Relaxed surfaces of TiAl2N3 (P-3m1)

Miller indices refer to the conventional cell with roughly a = 2.9 Å, c = 7.1 Å. A slab's termination, or an adsorbate's site, needn't be the most stable one. Unless it was free, the lattice is the bulk crystal's, which may come from another functional.

A (01-12) slab (10 Al, 15 N and 5 Ti atoms), relaxed in r2SCAN:
30
Lattice="2.8878 0 0 0 8.7826 0 0 0 23.0476" pbc="T T F"
N 1.444 1.552 7.304
N 1.444 4.408 7.397
N 1.444 7.23 7.415
Ti 0 0.022 7.481
Al 0 2.969 7.455
Al 0 5.831 7.49
N 0 2.994 9.415
Ti 1.444 1.436 9.468
Al 1.444 4.382 9.455
N 0 5.827 9.48
Al 1.444 7.24 9.475
N 0 8.647 9.493
Ti 0 2.849 11.524
N 1.444 4.42 11.465
Al 0 5.804 11.504
N 1.444 7.24 11.524
Al 0 8.676 11.544
N 1.444 1.277 11.583
Al 1.444 1.315 13.592
N 0 2.703 13.633
Ti 1.444 4.261 13.58
N 0 5.833 13.554
Al 1.444 7.24 13.573
N 0 8.653 13.567
Al 0 2.728 15.593
Ti 0 5.675 15.566
N 1.444 7.249 15.632
Al 0 8.649 15.558
N 1.444 1.289 15.65
N 1.444 4.145 15.744
